Relaxed structures from a DFT study of NF3 adsorbed on Si(100)-(2×1), with one Cl on each dimer atom

They can include metastable forms and reference structures, such as a clean host or a free molecule. Learned potentials proposed many of the starting structures, and made any amorphous part.

A slab (Cl8F3H16NSi56), relaxed in r2SCAN+rVV10 with the first 32 atoms held:
84
Lattice="10.8715 0 0 0 10.8715 0 0 0 28" pbc="T T F"
H 0.805 0.805 5.004
H 6.24 0.804 5
H 1.913 1.913 5.004
H 7.35 1.914 5
H 3.523 3.523 5.004
H 8.958 3.522 5
H 4.63 4.63 5.004
H 10.068 4.632 5
H 0.804 6.24 5
H 6.241 6.241 5.004
H 7.348 7.348 5.004
H 1.914 7.35 5
H 3.522 8.958 5
H 8.959 8.959 5.004
H 4.632 10.068 5
H 10.066 10.066 5.004
Si 0 0 5.927
Si 5.436 0 5.927
Si 2.718 2.718 5.927
Si 8.154 2.718 5.927
Si 0 5.436 5.927
Si 5.436 5.436 5.927
Si 2.718 8.154 5.927
Si 8.154 8.154 5.927
Si 4.077 1.359 7.286
Si 9.513 1.359 7.286
Si 1.359 4.077 7.286
Si 6.795 4.077 7.286
Si 4.077 6.795 7.286
Si 9.513 6.795 7.286
Si 1.359 9.513 7.286
Si 6.795 9.513 7.286
Si 2.717 0.019 8.619
Si 8.139 0.015 8.637
Si 2.71 5.443 8.645
Si 0.021 8.113 8.643
Si 5.414 8.176 8.627
Si 5.447 2.709 8.66
Si 10.849 2.741 8.658
Si 8.191 5.401 8.652
Si 6.794 6.791 9.903
Si 9.515 9.5 9.918
Si 1.362 1.376 9.955
Si 4.067 4.083 9.982
Si 4.088 9.579 9.991
Si 6.825 1.376 10.059
Si 9.53 4.075 10.12
Si 1.352 6.748 10.069
Si 8.153 8.124 11.234
Si 10.856 10.861 11.243
Si 2.7 2.725 11.328
Si 5.48 5.451 11.28
Si 2.671 8.267 11.31
Si 5.447 0.028 11.42
Si 8.154 2.707 11.507
Si 0.051 5.378 11.56
Si 3.962 6.774 12.48
Si 6.828 9.438 12.65
Si 9.531 1.202 12.749
Si 4.043 1.396 12.724
Si 9.443 6.836 12.712
Si 1.257 9.522 12.69
Si 6.686 4.106 12.771
Si 1.365 3.859 12.917
F 5.808 8.372 13.39
N 3.241 6.265 13.824
Si 2.302 0.349 13.882
Si 0.514 1.943 14.01
Si 4.924 3.152 14.036
Si 10.343 8.614 13.951
Si 8.59 10.293 13.975
Si 8.043 5.519 14.073
Si 3.063 4.688 14.345
Cl 9.363 4.288 15.091
Cl 2.947 10.58 15.729
F 5.386 6.242 15.823
F 7.08 8.133 15.803
Cl 8.142 0.056 15.87
Cl 5.691 2.592 15.87
Si 6.932 6.559 15.871
Cl 10.815 8.057 15.874
Cl 0.249 1.968 16.058
Cl 2.578 4.561 16.33
Cl 7.646 5.946 17.655
